Relaxed point defects in PbAsBO5 (P31)

Each is one defect in a periodic cell, named by the atoms that it adds and removes. Nearby atoms may have rearranged, and its site needn't be the most stable one. Unless it was free, the lattice is the bulk crystal's, which may come from another functional.

One O vacancy (As9B9O44Pb9), relaxed in r2SCAN:
71
Lattice="3.579 -6.199 6.9309 -7.158 0 6.9309 0 0 -20.7928" pbc="T T T"
O -0.284 -0.272 -17.683
B -0.735 -0.093 -16.322
O -1.769 -1.134 -15.98
As -1.419 -2.522 -15.011
O -0.175 -1.964 -13.932
Pb 2.127 -3.778 -13.841
O -5.325 -0.94 -13.676
Pb -1.413 -2.471 -11.569
O -3.394 -0.871 -11.627
O 0.858 -3.619 -11.51
O -0.282 -0.258 -10.743
As 2.073 -3.716 -10.382
B -0.707 -0.071 -9.373
O 1.975 -5.042 -9.274
O -4.72 -2.463 -9.338
Pb -4.299 -0.153 -9.335
Pb -0.75 -6.177 -9.192
O -0.916 -3.623 -9.181
O -1.778 -1.121 -9.047
O -6.794 -0.071 -8.451
As -1.428 -2.508 -8.068
B -6.726 -0.576 -7.095
O -2.665 -2.88 -7.032
O -0.235 -1.928 -6.949
O 0.029 -5.171 -6.844
O -5.287 -0.916 -6.762
O -3.719 -5.805 -6.119
As -0.723 -6.158 -5.753
B -3.321 -5.52 -4.762
O -3.299 -0.705 -4.783
Pb -1.488 -2.317 -4.706
O -1.817 -5.399 -4.642
O -3.703 -4.089 -4.422
O 0.678 -3.635 -4.304
O -0.207 -0.269 -3.835
As 2.06 -3.709 -3.406
B -0.721 -0.139 -2.476
O -4.816 -2.442 -2.433
O 2.036 -5.03 -2.287
O -1.708 -1.2 -2.208
O -6.772 -0.108 -1.509
As -1.375 -2.696 -1.216
Pb -4.906 -3.665 -0.05
O -2.703 -2.752 -0.133
B -6.726 -0.56 -0.146
O -0.058 -5.025 0.038
O -0.28 -1.898 -0.015
O -5.307 -0.96 0.21
O -3.728 -5.859 0.791
As -0.733 -6.064 1.138
B -3.353 -5.525 2.146
Pb -1.475 -2.424 2.193
O -3.345 -0.836 2.242
O -1.846 -5.35 2.256
O -3.812 -4.096 2.428
O 0.89 -3.51 2.371
As 2.102 -3.714 3.475
O 1.946 -5.066 4.538
O -4.749 -2.439 4.532
Pb -0.649 -6.174 4.633
O -0.92 -3.665 4.697
O -6.822 -0.058 5.433
O -2.642 -2.874 6.843
B -6.788 -0.581 6.786
O 0.067 -5.22 6.971
Pb -5.025 -3.662 6.962
O -3.698 -5.815 7.727
As -0.685 -6.171 8.105
B -3.282 -5.507 9.078
O -1.774 -5.336 9.158
O -3.684 -4.091 9.424
